Relaxed surfaces of CuMnS2 (I-42d)

Miller indices refer to the conventional cell with roughly a = 5.3 Å, c = 10.5 Å. A slab's termination, or an adsorbate's site, needn't be the most stable one. Unless it was free, the lattice is the bulk crystal's, which may come from another functional.

A (001) slab (4 Cu, 4 Mn and 8 S atoms, net moment 16 μB), relaxed in r2SCAN with the first 6 atoms held:
16
Lattice="5.3169 0 0 0 5.3169 0 0 0 25" pbc="T T F"
S 3.988 1.39 11.16
S 1.329 3.927 11.16
Mn 0 0 12.5
Cu 2.658 2.658 12.5
S 1.39 1.329 13.84
S 3.927 3.988 13.84
S 1.509 1.469 8.544
S 3.808 3.848 8.544
Cu 0 0 8.778
Cu 0 2.658 9.746
Mn 2.658 0 9.808
Cu 2.658 0 15.247
Mn 0 2.658 15.225
Mn 2.658 2.658 15.617
S 4.084 1.212 16.555
S 1.232 4.105 16.555
